Relaxed point defects in IrSbS (Pca21)

Each is one defect in a periodic cell, named by the atoms that it adds and removes. Nearby atoms may have rearranged, and its site needn't be the most stable one. Unless it was free, the lattice is the bulk crystal's, which may come from another functional.

Ir in place of one S atom (Ir17S15Sb16, charge -1), relaxed in r2SCAN+rVV10:
48
Lattice="-6.0582 -6.0466 6.058 6.0582 -6.0466 6.058 -6.0582 6.0466 6.058" pbc="T T T"
Ir 0.079 -1.6 3.012
Ir -2.961 1.618 3.024
Sb -2.272 -0.782 3.702
S -2.302 -3.778 5.329
S 3.753 -3.803 5.341
S 0.726 -2.26 5.345
S -2.318 2.276 5.343
S -5.347 3.787 5.35
Ir -3.037 -1.576 6.007
Ir -0.048 -4.435 6.072
Sb 2.31 -5.25 6.774
Sb -3.739 -5.206 6.815
Sb -6.782 -0.798 6.796
Sb -0.716 -0.802 6.78
Sb -3.743 0.798 6.787
Ir -3.817 -2.328 8.28
S -3.73 -8.309 8.378
S 2.323 -8.303 8.357
S -6.774 -3.772 8.388
S -0.698 -3.79 8.385
S -6.769 2.272 8.377
Ir 0.07 -7.669 9.105
Ir -6.053 -1.56 9.141
Ir 0.064 -1.619 9.101
Ir -9.047 1.621 9.104
Ir -2.961 1.609 9.101
Ir -2.913 -4.494 9.161
Sb -2.377 -0.886 9.729
Sb -2.278 -6.898 9.834
Sb -5.307 -5.235 9.814
Sb 0.743 -5.248 9.811
Sb -8.401 -0.785 9.832
Sb -5.324 0.819 9.811
S 0.717 -8.303 11.396
S -2.3 -3.803 11.417
S -5.35 -2.254 11.406
Ir -0.048 -10.469 12.141
Ir -3.075 -7.673 12.143
Ir -6.109 -4.435 12.127
Ir -0.052 -4.442 12.13
Ir -9.158 -1.597 12.147
Ir -3.086 -1.617 12.13
Sb -3.753 -5.251 12.847
Sb -6.787 -0.804 12.849
Sb -0.729 -0.797 12.82
S -3.752 -8.297 14.439
S -6.769 -3.789 14.438
Sb -5.343 -5.252 15.877

Ir in place of one S atom (Ir17S15Sb16, charge +2, atomic moments summing to 0.9 μB), loosely relaxed in r2SCAN+rVV10:
48
Lattice="-6.0582 -6.0466 6.058 6.0582 -6.0466 6.058 -6.0582 6.0466 6.058" pbc="T T T"
Ir 0.078 -1.621 3.037
Ir -2.971 1.616 3.043
Sb -2.277 -0.788 3.723
S -2.288 -3.795 5.302
S 3.737 -3.793 5.34
S 0.722 -2.273 5.341
S -2.312 2.265 5.343
S -5.338 3.777 5.346
Ir -0.063 -4.442 6.069
Ir -3.072 -1.666 6.07
Sb 2.302 -5.252 6.785
Sb -3.765 -5.227 6.782
Sb -0.702 -0.822 6.774
Sb -3.748 0.809 6.784
Sb -6.777 5.229 6.784
S -3.751 -8.304 8.356
S 2.315 -8.295 8.38
S -6.803 -3.801 8.359
S -0.684 -3.791 8.374
Ir -3.731 -2.165 8.381
S -6.769 2.26 8.368
Ir 0.056 -7.672 9.099
Ir -2.95 -4.356 9.107
Ir -6.015 -1.638 9.1
Ir 0.096 -1.627 9.104
Ir -9.031 1.626 9.096
Ir -2.966 1.633 9.101
Sb -2.306 -6.869 9.81
Sb 0.733 -5.261 9.815
Sb -5.33 -5.243 9.805
Sb -8.393 -0.787 9.82
Sb -5.338 0.813 9.809
Sb -2.249 -0.761 9.855
S 0.688 -8.331 11.387
S -2.29 -3.811 11.415
S -5.35 -2.278 11.42
Ir -0.074 -10.486 12.129
Ir -3.091 -7.666 12.128
Ir -6.118 -4.439 12.118
Ir -0.051 -4.45 12.128
Ir -9.149 -1.614 12.137
Ir -3.088 -1.626 12.146
Sb -0.734 -6.857 12.825
Sb -3.762 -5.25 12.839
Sb -6.784 -0.81 12.842
S -3.737 -8.301 14.43
S -6.779 -3.788 14.424
Sb -5.329 -5.239 15.864

Ir in place of one S atom (Ir17S15Sb16, charge +4, atomic moments summing to 1 μB), relaxed in r2SCAN+rVV10:
48
Lattice="-6.0582 -6.0466 6.058 6.0582 -6.0466 6.058 -6.0582 6.0466 6.058" pbc="T T T"
Ir 0.077 -1.619 3.024
Ir -2.973 1.613 3.061
Sb -2.287 -0.806 3.711
S -2.263 -3.791 5.316
S 3.757 -3.816 5.344
S 0.727 -2.269 5.343
S -2.311 2.277 5.341
Ir -0.06 -4.433 6.09
Ir -3.05 -1.595 6.084
Ir -6.071 -4.339 6.169
Sb -3.697 -5.286 6.745
Sb 2.31 -5.263 6.786
Sb -0.683 -0.785 6.766
Sb -3.755 0.833 6.775
Ir -4.29 -2.799 7.794
S -3.746 -8.315 8.366
S 2.314 -8.301 8.358
S -6.827 -3.822 8.414
S -0.696 -3.775 8.38
S -6.774 2.272 8.377
Ir 0.052 -7.645 9.101
Ir 0.035 -1.632 9.091
Ir -9.035 1.62 9.124
Ir -2.967 1.588 9.094
Ir -2.949 -4.346 9.174
Ir -5.938 -1.599 9.157
Sb -2.466 -0.964 9.637
Sb -2.317 -6.884 9.828
Sb 0.721 -5.233 9.819
Sb -8.381 -0.8 9.809
Sb -5.333 0.857 9.84
Sb -5.331 -5.263 9.858
S 0.666 -8.26 11.35
S -2.281 -3.841 11.433
S -5.361 -2.258 11.43
S 0.717 -2.265 11.382
Ir -6.12 -4.42 12.139
Ir -0.061 -4.425 12.143
Ir -3.119 -1.657 12.076
Ir -9.129 -1.639 12.13
Ir -3.098 -7.668 12.163
Sb -0.735 -0.823 12.808
Sb -0.76 -6.811 12.855
Sb -3.775 -5.249 12.878
Sb -6.777 -0.801 12.85
S -3.752 -8.297 14.444
S -6.784 -3.78 14.44
Sb -5.366 -5.245 15.878

Sb in place of one Ir atom (Ir15S16Sb17, charge +2), loosely relaxed in r2SCAN+rVV10:
48
Lattice="-6.0582 -6.0466 6.058 6.0582 -6.0466 6.058 -6.0582 6.0466 6.058" pbc="T T T"
Ir 0.056 -1.61 3.039
Ir -2.948 1.622 3.066
Sb -2.299 -0.8 3.757
S 3.758 -3.773 5.328
S -2.468 -3.721 5.295
S 0.749 -2.118 5.281
S -2.321 2.258 5.336
Sb -0.056 -4.466 6.077
Ir -3.111 -1.603 6.074
Sb -3.773 -5.259 6.796
Sb 2.498 -5.266 6.825
Sb -0.751 -0.791 6.803
Sb -3.754 0.818 6.756
Sb -6.765 5.233 6.772
S -3.743 -8.304 8.372
S 2.317 -8.309 8.38
S -6.77 -3.783 8.378
S -3.755 -2.261 8.374
S -6.777 2.273 8.356
S -0.782 -3.733 8.533
Ir 0.063 -7.678 9.133
Ir -2.984 -4.433 9.111
Ir -6.014 -1.626 9.071
Ir 0.059 -1.604 9.12
Ir -9.03 1.618 9.102
Ir -2.955 1.623 9.083
Sb -5.293 0.761 9.622
Sb -2.305 -6.846 9.821
Sb 0.741 -5.254 9.818
Sb -5.348 -5.231 9.808
Sb -8.37 -0.811 9.798
Sb -2.3 -0.802 9.804
S 0.697 -8.307 11.414
S -2.33 -3.784 11.411
S -5.337 -2.279 11.389
S 0.709 -2.266 11.396
Ir -0.06 -10.48 12.133
Ir -3.097 -7.642 12.132
Ir -6.129 -4.439 12.135
Ir -0.065 -4.429 12.121
Ir -9.176 -1.634 12.117
Ir -3.076 -1.62 12.119
Sb -0.739 -6.843 12.828
Sb -3.766 -5.234 12.848
Sb -6.838 -1.017 12.889
S -3.749 -8.307 14.43
S -6.768 -3.807 14.455
Sb -5.324 -5.245 15.882

Sb in place of one Ir atom (Ir15S16Sb17, charge +4), loosely relaxed in r2SCAN+rVV10:
48
Lattice="-6.0582 -6.0466 6.058 6.0582 -6.0466 6.058 -6.0582 6.0466 6.058" pbc="T T T"
Ir 0.07 -1.634 3.048
Ir -2.944 1.628 3.068
Sb -2.297 -0.802 3.757
S 0.784 -2.079 5.238
S 3.768 -3.771 5.336
S -2.477 -3.711 5.296
S -2.328 2.267 5.329
Sb -0.066 -4.398 6.098
Ir -3.106 -1.601 6.078
Sb 2.504 -5.279 6.841
Sb -3.78 -5.25 6.804
Sb -0.759 -0.797 6.811
Sb -3.756 0.828 6.762
Sb -6.764 5.229 6.773
S -6.798 2.287 8.341
S -3.736 -8.299 8.361
S 2.322 -8.31 8.383
S -6.778 -3.786 8.363
S -3.75 -2.261 8.373
S -0.798 -3.749 8.558
Ir 0.081 -7.664 9.142
Ir -2.98 -4.433 9.114
Ir -6.007 -1.64 9.081
Ir 0.058 -1.611 9.103
Ir -9.022 1.621 9.107
Ir -2.962 1.633 9.104
Sb -5.304 0.757 9.59
Sb -2.299 -6.844 9.818
Sb 0.758 -5.251 9.835
Sb -5.348 -5.219 9.806
Sb -8.369 -0.809 9.788
Sb -2.305 -0.805 9.807
S 0.692 -8.306 11.413
S -2.326 -3.796 11.418
S -5.319 -2.269 11.355
S 0.714 -2.269 11.397
Ir -0.07 -10.482 12.132
Ir -3.12 -7.67 12.118
Ir -6.139 -4.421 12.134
Ir -0.071 -4.427 12.132
Ir -9.164 -1.623 12.107
Ir -3.09 -1.634 12.119
Sb -0.748 -6.844 12.824
Sb -3.772 -5.235 12.855
Sb -6.824 -1.116 12.885
S -3.751 -8.314 14.426
S -6.782 -3.806 14.472
Sb -5.322 -5.249 15.887

Sb in place of one Ir atom (Ir15S16Sb17, charge +3, atomic moments summing to 0.8 μB), loosely relaxed in r2SCAN+rVV10:
48
Lattice="-6.0582 -6.0466 6.058 6.0582 -6.0466 6.058 -6.0582 6.0466 6.058" pbc="T T T"
Ir 0.064 -1.621 3.041
Ir -2.944 1.624 3.067
Sb -2.297 -0.803 3.756
S 3.764 -3.773 5.332
S -2.473 -3.717 5.297
S 0.771 -2.092 5.255
S -2.323 2.261 5.334
Sb -0.062 -4.433 6.091
Ir -3.107 -1.602 6.076
Sb -3.777 -5.256 6.8
Sb 2.502 -5.273 6.834
Sb -0.754 -0.795 6.807
Sb -3.755 0.823 6.76
Sb -6.765 5.231 6.771
S -6.789 2.281 8.348
S -3.739 -8.302 8.365
S 2.318 -8.311 8.382
S -6.773 -3.784 8.371
S -3.754 -2.26 8.373
S -0.791 -3.741 8.547
Ir 0.071 -7.67 9.137
Ir -2.984 -4.432 9.111
Ir -6.011 -1.632 9.077
Ir 0.058 -1.608 9.111
Ir -9.025 1.618 9.106
Ir -2.958 1.628 9.096
Sb -5.3 0.762 9.605
Sb -2.303 -6.845 9.819
Sb 0.751 -5.253 9.826
Sb -5.349 -5.225 9.808
Sb -8.371 -0.812 9.793
Sb -2.304 -0.805 9.806
S 0.695 -8.305 11.413
S -2.328 -3.79 11.414
S -5.33 -2.275 11.372
S 0.712 -2.268 11.396
Ir -0.064 -10.479 12.134
Ir -3.107 -7.658 12.127
Ir -6.133 -4.432 12.136
Ir -0.068 -4.428 12.126
Ir -9.17 -1.63 12.112
Ir -3.085 -1.629 12.12
Sb -0.743 -6.843 12.826
Sb -3.768 -5.235 12.851
Sb -6.829 -1.057 12.884
S -3.751 -8.313 14.429
S -6.775 -3.805 14.462
Sb -5.325 -5.246 15.884

Sb in place of one Ir atom (Ir15S16Sb17, charge +1, atomic moments summing to 0.8 μB), loosely relaxed in r2SCAN+rVV10:
48
Lattice="-6.0582 -6.0466 6.058 6.0582 -6.0466 6.058 -6.0582 6.0466 6.058" pbc="T T T"
Ir 0.058 -1.592 3.019
Ir -2.95 1.608 3.063
Sb -2.299 -0.806 3.751
S 0.788 -2.068 5.246
S 3.758 -3.782 5.338
S -2.511 -3.723 5.274
S -2.318 2.257 5.337
S -5.341 3.78 5.341
Sb -0.062 -4.414 6.103
Ir -3.115 -1.6 6.07
Sb -3.767 -5.255 6.795
Sb 2.471 -5.29 6.817
Sb -0.743 -0.804 6.792
Sb -3.749 0.816 6.766
S -3.74 -8.302 8.362
S 2.316 -8.317 8.373
S -6.778 -3.783 8.372
S -3.755 -2.26 8.373
S -6.773 2.271 8.367
S -0.791 -3.737 8.603
Ir 0.059 -7.68 9.129
Ir -2.997 -4.436 9.123
Ir -6.01 -1.623 9.069
Ir 0.053 -1.6 9.123
Ir -9.051 1.611 9.093
Ir -2.955 1.619 9.081
Sb -5.293 0.762 9.66
Sb -2.303 -6.847 9.811
Sb 0.74 -5.259 9.831
Sb -5.357 -5.23 9.805
Sb -8.37 -0.812 9.797
Sb -2.302 -0.803 9.805
S 0.695 -8.304 11.417
S -2.327 -3.799 11.42
S -5.328 -2.293 11.384
Ir -0.06 -10.479 12.131
Ir -3.079 -7.64 12.122
Ir -6.128 -4.443 12.133
Ir -0.056 -4.432 12.136
Ir -9.163 -1.634 12.119
Ir -3.066 -1.638 12.115
Sb -0.735 -6.843 12.832
Sb -3.765 -5.248 12.841
Sb -0.712 -0.811 12.819
Sb -6.81 -0.987 12.874
S -3.754 -8.317 14.425
S -6.769 -3.803 14.452
Sb -5.333 -5.244 15.877

Sb in place of one Ir atom (Ir15S16Sb17, charge +5, atomic moments summing to 0.8 μB), loosely relaxed in r2SCAN+rVV10:
48
Lattice="-6.0582 -6.0466 6.058 6.0582 -6.0466 6.058 -6.0582 6.0466 6.058" pbc="T T T"
Ir 0.074 -1.634 3.054
Ir -2.951 1.633 3.056
Sb -2.296 -0.802 3.752
S 0.785 -2.075 5.247
S -2.5 -3.714 5.289
S -2.325 2.268 5.324
Sb -0.124 -4.377 6.109
Ir -3.098 -1.611 6.073
Sb -3.795 -5.267 6.815
Sb 2.544 -5.294 6.833
Sb -0.754 -0.782 6.807
Sb -3.748 0.825 6.753
Sb -6.76 5.216 6.773
S -6.806 2.286 8.343
S -3.737 -8.3 8.361
S 2.32 -8.311 8.382
S -6.779 -3.774 8.365
S -3.752 -2.261 8.368
S -0.795 -3.738 8.57
Ir 0.084 -7.671 9.149
Ir -2.976 -4.426 9.11
Ir -6.009 -1.631 9.093
Ir 0.055 -1.622 9.1
Ir -9.016 1.627 9.113
Ir -2.951 1.638 9.106
Sb -5.281 0.76 9.565
Sb -2.299 -6.841 9.819
Sb 0.761 -5.262 9.838
Sb -5.349 -5.215 9.809
Sb -8.373 -0.807 9.796
Sb -2.305 -0.812 9.803
S -2.289 -9.807 11.378
S 0.692 -8.305 11.413
S -2.32 -3.797 11.416
S -5.318 -2.268 11.356
S 0.719 -2.271 11.393
Ir -0.081 -10.486 12.137
Ir -3.12 -7.677 12.122
Ir -6.135 -4.411 12.135
Ir -0.066 -4.429 12.136
Ir -9.169 -1.629 12.109
Ir -3.098 -1.641 12.117
Sb -0.748 -6.844 12.828
Sb -3.77 -5.232 12.855
Sb -6.827 -1.124 12.895
S -3.75 -8.305 14.427
S -6.777 -3.81 14.467
Sb -5.325 -5.253 15.889

Sb in place of one S atom (Ir16S15Sb17, charge +1), loosely relaxed in r2SCAN+rVV10:
48
Lattice="-6.0582 -6.0466 6.058 6.0582 -6.0466 6.058 -6.0582 6.0466 6.058" pbc="T T T"
Ir 0.072 -1.615 3.026
Ir -2.969 1.626 3.024
Sb -2.272 -0.769 3.687
S -2.301 -3.784 5.307
S 3.757 -3.795 5.35
S 0.715 -2.269 5.338
S -2.307 2.271 5.332
S -5.337 3.786 5.346
Ir -3.063 -1.603 5.973
Ir -0.059 -4.433 6.067
Sb -3.739 -5.239 6.797
Sb 2.295 -5.231 6.785
Sb -0.727 -0.811 6.768
Sb -3.732 0.811 6.763
Sb -6.775 5.242 6.785
S 2.305 -8.296 8.345
Sb -3.825 -2.267 8.281
S -3.759 -8.336 8.356
S -6.791 -3.795 8.39
S -0.693 -3.78 8.377
S -6.769 2.259 8.373
Ir 0.056 -7.656 9.09
Ir -6.087 -1.603 9.141
Ir 0.106 -1.599 9.106
Ir -9.038 1.633 9.099
Ir -2.955 1.614 9.104
Ir -2.868 -4.508 9.162
Sb -2.304 -6.978 9.83
Sb -5.297 -5.254 9.825
Sb 0.74 -5.243 9.824
Sb -8.423 -0.776 9.836
Sb -5.33 0.797 9.805
Sb -2.206 -0.751 9.891
S 0.713 -8.294 11.38
S -2.281 -3.831 11.405
S -5.363 -2.254 11.404
Ir -0.052 -10.474 12.142
Ir -3.107 -7.663 12.146
Ir -6.111 -4.435 12.13
Ir -0.052 -4.444 12.14
Ir -9.165 -1.61 12.143
Ir -3.088 -1.604 12.155
Sb -6.793 -0.804 12.831
Sb -0.749 -6.852 12.857
Sb -3.767 -5.242 12.856
S -3.752 -8.306 14.423
S -6.771 -3.789 14.421
Sb -5.324 -5.216 15.875

Sb in place of one S atom (Ir16S15Sb17, charge -1), loosely relaxed in r2SCAN+rVV10:
48
Lattice="-6.0582 -6.0466 6.058 6.0582 -6.0466 6.058 -6.0582 6.0466 6.058" pbc="T T T"
Ir 0.071 -1.607 3.021
Ir -2.968 1.62 3.016
Sb -2.281 -0.78 3.688
S -2.316 -3.782 5.331
S 0.719 -2.266 5.345
S -2.31 2.268 5.337
S -5.343 3.781 5.349
S 3.75 -3.782 5.35
Ir -3.063 -1.589 5.972
Ir -0.053 -4.44 6.069
Sb -3.742 -5.251 6.794
Sb 2.304 -5.242 6.775
Sb -0.725 -0.816 6.776
Sb -3.733 0.803 6.766
Sb -6.773 5.247 6.781
Sb -3.784 -2.278 8.329
S -3.74 -8.319 8.375
S 2.325 -8.306 8.356
S -6.788 -3.774 8.387
S -0.708 -3.8 8.398
S -6.77 2.262 8.375
Ir 0.069 -7.677 9.1
Ir -2.934 -4.529 9.133
Ir -6.098 -1.588 9.125
Ir 0.09 -1.6 9.109
Ir -9.048 1.621 9.101
Ir -2.962 1.631 9.102
Sb -2.28 -6.908 9.82
Sb -5.317 -5.253 9.817
Sb 0.743 -5.255 9.807
Sb -8.421 -0.785 9.825
Sb -5.335 0.799 9.806
Sb -2.235 -0.74 9.87
S 0.726 -8.301 11.379
S -2.309 -3.795 11.408
S -5.363 -2.252 11.407
Ir -0.046 -10.476 12.135
Ir -3.08 -7.672 12.13
Ir -6.11 -4.444 12.131
Ir -0.046 -4.447 12.13
Ir -9.163 -1.607 12.138
Ir -3.068 -1.601 12.156
Sb -0.734 -6.852 12.846
Sb -3.75 -5.247 12.839
Sb -6.792 -0.808 12.847
S -3.753 -8.307 14.434
S -6.767 -3.79 14.433
Sb -5.327 -5.235 15.872

S in place of one Ir atom (Ir15S17Sb16, charge +1), loosely relaxed in r2SCAN+rVV10:
48
Lattice="-6.0582 -6.0466 6.058 6.0582 -6.0466 6.058 -6.0582 6.0466 6.058" pbc="T T T"
Ir 0.05 -1.558 3.04
Ir -3 1.636 3.056
Sb -2.312 -0.783 3.77
S -2.435 -3.716 5.307
S 0.775 -2.148 5.255
S -2.333 2.276 5.335
S 3.717 -3.752 5.355
S -5.332 3.798 5.366
S 0.141 -4.801 6.037
Ir -3.129 -1.579 6.073
Ir -6.121 1.634 6.131
Sb 2.48 -5.302 6.818
Sb -3.746 -5.181 6.781
Sb -0.729 -0.853 6.77
Sb -3.75 0.83 6.779
Sb -6.762 5.253 6.779
S -3.747 -8.264 8.376
S 2.309 -8.294 8.394
S -6.796 -3.752 8.384
S -3.764 -2.241 8.378
S -6.786 2.302 8.434
S -0.787 -3.75 8.531
Ir 0.053 -7.632 9.141
Ir -3.005 -4.406 9.143
Ir -6.027 -1.594 9.102
Ir 0.044 -1.594 9.126
Ir -9.085 1.638 9.12
Ir -2.979 1.643 9.117
Sb -5.294 0.775 9.677
Sb -2.32 -6.811 9.824
Sb -5.36 -5.21 9.817
Sb 0.686 -5.199 9.842
Sb -8.399 -0.777 9.796
Sb -2.301 -0.798 9.802
S 0.675 -8.281 11.423
S -2.326 -3.78 11.445
S -5.317 -2.293 11.381
Ir -0.089 -10.454 12.136
Ir -3.102 -7.616 12.126
Ir -6.147 -4.444 12.144
Ir -9.153 -1.58 12.124
Ir -3.076 -1.62 12.119
Sb -0.76 -6.825 12.85
Sb -3.782 -5.229 12.861
Sb -6.784 -1.003 12.876
S -3.781 -8.286 14.431
S -6.797 -3.789 14.457
Sb -5.357 -5.232 15.887

S in place of one Ir atom (Ir15S17Sb16, charge +3, atomic moments summing to 1.6 μB), loosely relaxed in r2SCAN+rVV10:
48
Lattice="-6.0582 -6.0466 6.058 6.0582 -6.0466 6.058 -6.0582 6.0466 6.058" pbc="T T T"
Ir 0.066 -1.606 3.049
Ir -2.988 1.633 3.043
Sb -2.308 -0.793 3.757
S 0.806 -2.048 5.232
S 3.736 -3.775 5.33
S -2.487 -3.717 5.281
S -2.327 2.267 5.321
S -5.328 3.787 5.36
S 0.119 -4.777 6.01
Ir -3.118 -1.609 6.065
Sb 2.481 -5.307 6.813
Sb -3.757 -5.214 6.782
Sb -0.74 -0.845 6.792
Sb -3.745 0.822 6.766
Sb -6.76 5.242 6.775
S -3.736 -8.285 8.365
S 2.316 -8.304 8.383
S -6.797 -3.763 8.362
S -3.756 -2.259 8.371
S -6.79 2.276 8.392
S -0.788 -3.753 8.546
Ir 0.068 -7.643 9.136
Ir -2.989 -4.426 9.126
Ir -6.018 -1.618 9.101
Ir 0.057 -1.608 9.119
Ir -9.039 1.631 9.107
Ir -2.963 1.634 9.113
Sb -5.283 0.757 9.651
Sb -2.307 -6.831 9.821
Sb -5.36 -5.207 9.799
Sb 0.704 -5.212 9.832
Sb -8.383 -0.793 9.795
Sb -2.297 -0.814 9.801
S 0.674 -8.29 11.411
S -2.322 -3.794 11.435
S -5.316 -2.292 11.366
Ir -0.088 -10.466 12.129
Ir -3.111 -7.655 12.132
Ir -6.15 -4.437 12.13
Ir -9.15 -1.597 12.115
Ir -3.083 -1.635 12.118
Ir -0.061 -4.416 12.174
Sb -0.745 -6.827 12.843
Sb -3.788 -5.232 12.851
Sb -6.788 -1.028 12.872
S -3.77 -8.298 14.432
S -6.787 -3.799 14.446
Sb -5.342 -5.238 15.88

S in place of one Ir atom (Ir15S17Sb16, charge +2, atomic moments summing to 0.8 μB), loosely relaxed in r2SCAN+rVV10:
48
Lattice="-6.0582 -6.0466 6.058 6.0582 -6.0466 6.058 -6.0582 6.0466 6.058" pbc="T T T"
Ir -2.994 1.628 3.047
Ir 0.057 -1.605 3.053
Sb -2.314 -0.793 3.762
S 0.801 -2.078 5.241
S 3.736 -3.775 5.339
S -2.435 -3.722 5.288
S -2.331 2.27 5.323
S -5.329 3.789 5.36
S 0.156 -4.794 6.011
Ir -3.126 -1.595 6.068
Sb 2.491 -5.314 6.811
Sb -3.738 -5.19 6.77
Sb -0.742 -0.85 6.784
Sb -3.747 0.822 6.767
Sb -6.751 5.248 6.778
S -3.741 -8.28 8.366
S 2.31 -8.307 8.389
S -6.799 -3.768 8.37
S -3.761 -2.255 8.375
S -6.795 2.278 8.402
S -0.785 -3.757 8.519
Ir 0.061 -7.642 9.133
Ir -2.997 -4.422 9.133
Ir -6.025 -1.615 9.1
Ir 0.051 -1.604 9.122
Ir -9.071 1.625 9.105
Ir -2.971 1.635 9.11
Sb -5.285 0.757 9.652
Sb -2.312 -6.826 9.818
Sb -5.361 -5.214 9.799
Sb 0.692 -5.206 9.828
Sb -8.392 -0.786 9.791
Sb -2.298 -0.81 9.801
S 0.679 -8.293 11.412
S -2.323 -3.795 11.431
S -5.308 -2.294 11.373
Ir -0.079 -10.463 12.127
Ir -3.103 -7.655 12.127
Ir -6.148 -4.444 12.129
Ir -9.149 -1.589 12.114
Ir -3.069 -1.636 12.121
Ir -0.063 -4.416 12.173
Sb -0.743 -6.829 12.842
Sb -3.781 -5.24 12.849
Sb -6.783 -1.019 12.867
S -3.777 -8.299 14.433
S -6.793 -3.799 14.443
Sb -5.349 -5.239 15.878

S in place of one Ir atom (Ir15S17Sb16, charge +4, atomic moments summing to 0.8 μB), loosely relaxed in r2SCAN+rVV10:
48
Lattice="-6.0582 -6.0466 6.058 6.0582 -6.0466 6.058 -6.0582 6.0466 6.058" pbc="T T T"
Ir -2.984 1.633 3.041
Ir 0.083 -1.622 3.054
Sb -2.304 -0.798 3.755
S 0.823 -1.991 5.208
S 3.747 -3.773 5.325
S -2.508 -3.719 5.275
S -2.333 2.266 5.322
S -5.33 3.783 5.351
S 0.104 -4.774 6.024
Ir -3.109 -1.62 6.066
Sb 2.483 -5.307 6.815
Sb -3.769 -5.231 6.786
Sb -0.741 -0.83 6.797
Sb -3.752 0.821 6.767
Sb -6.764 5.239 6.77
S -3.733 -8.296 8.354
S 2.317 -8.308 8.382
S -6.801 -3.761 8.363
S -3.753 -2.265 8.372
S -6.799 2.276 8.366
S -0.792 -3.75 8.562
Ir 0.077 -7.644 9.138
Ir -2.986 -4.436 9.122
Ir -6.008 -1.613 9.104
Ir 0.062 -1.613 9.111
Ir -9.013 1.631 9.111
Ir -2.957 1.637 9.121
Sb -5.277 0.763 9.66
Sb -2.299 -6.841 9.815
Sb -5.365 -5.188 9.811
Sb 0.712 -5.217 9.833
Sb -8.376 -0.803 9.799
Sb -2.296 -0.819 9.805
S 0.678 -8.289 11.411
S -2.327 -3.799 11.433
S -5.32 -2.283 11.364
Ir -0.091 -10.46 12.132
Ir -3.131 -7.661 12.124
Ir -6.161 -4.422 12.137
Ir -9.157 -1.603 12.111
Ir -3.093 -1.64 12.118
Ir -0.069 -4.411 12.173
Sb -0.745 -6.83 12.842
Sb -3.799 -5.223 12.858
Sb -6.795 -1.038 12.876
S -3.764 -8.299 14.428
S -6.781 -3.797 14.451
Sb -5.338 -5.241 15.886

S in place of one Sb atom (Ir16S17Sb15, charge -1), loosely relaxed in r2SCAN+rVV10:
48
Lattice="-6.0582 -6.0466 6.058 6.0582 -6.0466 6.058 -6.0582 6.0466 6.058" pbc="T T T"
S 2.321 -2.33 2.34
Ir 0.046 -1.62 3.043
Ir -3.01 1.615 3.048
Sb -2.315 -0.801 3.743
S -2.334 -3.791 5.338
S 3.752 -3.764 5.366
S 0.674 -2.251 5.368
S -2.336 2.242 5.358
S -5.363 3.782 5.367
Ir -0.067 -4.44 6.07
Ir -3.117 -1.625 6.057
Sb -3.771 -5.243 6.791
Sb 2.303 -5.229 6.773
Sb -0.794 -0.796 6.831
Sb -3.773 0.772 6.817
S -3.815 -2.314 8.307
S -6.809 -3.786 8.377
S -0.766 -3.771 8.381
S 2.225 -2.247 8.408
S -6.763 2.24 8.392
Ir 0.048 -7.652 9.083
Ir -2.997 -4.455 9.098
Ir -6.025 -1.627 9.084
Ir 0.01 -1.589 9.143
Ir -9.042 1.612 9.082
Ir -2.948 1.578 9.13
Sb -2.31 -6.86 9.811
Sb -5.354 -5.248 9.811
Sb 0.693 -5.234 9.805
Sb -8.382 -0.804 9.813
Sb -5.299 0.751 9.829
S -2.091 -0.615 10.012
S 0.698 -8.314 11.384
S -2.319 -3.76 11.379
S -5.343 -2.269 11.367
Ir -3.115 -7.645 12.128
Ir -6.133 -4.439 12.134
Ir -0.069 -4.445 12.142
Ir -9.155 -1.623 12.138
Ir -3.068 -1.581 12.071
Ir -0.056 -10.472 12.151
Sb -0.744 -6.861 12.833
Sb -3.768 -5.226 12.824
Sb -6.788 -0.811 12.82
Sb -0.741 -0.781 12.831
S -6.772 -3.785 14.441
S -3.731 -2.245 14.354
Sb -5.35 -5.241 15.896

S in place of one Sb atom (Ir16S17Sb15, charge -2, atomic moments summing to 0.8 μB), relaxed in r2SCAN+rVV10:
48
Lattice="-6.0582 -6.0466 6.058 6.0582 -6.0466 6.058 -6.0582 6.0466 6.058" pbc="T T T"
Ir 0.045 -1.613 3.044
Ir -3.001 1.605 3.045
Sb -2.32 -0.809 3.742
S -2.329 -3.791 5.344
S 3.754 -3.762 5.36
S 0.683 -2.252 5.368
S -2.334 2.246 5.353
S -5.351 3.779 5.368
Ir -0.063 -4.438 6.07
Ir -3.112 -1.622 6.057
Sb -3.772 -5.239 6.8
Sb 2.304 -5.236 6.77
Sb -0.791 -0.795 6.835
Sb -3.77 0.768 6.818
S -3.831 -2.325 8.295
S -6.816 -3.778 8.368
S -0.766 -3.758 8.379
S 2.234 -2.264 8.394
S -6.775 2.25 8.39
S -3.755 3.721 8.381
Ir 0.043 -7.648 9.099
Ir -2.985 -4.458 9.109
Ir -6.028 -1.619 9.092
Ir 0.016 -1.587 9.141
Ir -9.046 1.608 9.096
Ir -2.95 1.576 9.125
Sb -2.318 -6.86 9.811
Sb -5.35 -5.245 9.804
Sb 0.699 -5.232 9.806
Sb -8.384 -0.807 9.809
Sb -5.297 0.757 9.825
S -2.094 -0.611 10.012
S 0.701 -8.318 11.384
S -2.316 -3.756 11.382
S -5.336 -2.272 11.367
Ir -0.056 -10.478 12.148
Ir -3.106 -7.642 12.135
Ir -6.134 -4.445 12.126
Ir -0.063 -4.445 12.144
Ir -9.151 -1.612 12.139
Ir -3.071 -1.583 12.077
Sb -0.741 -6.855 12.838
Sb -3.769 -5.227 12.831
Sb -6.786 -0.807 12.828
Sb -0.743 -0.786 12.828
S -6.78 -3.781 14.431
S -3.754 -2.262 14.372
Sb -5.356 -5.241 15.89
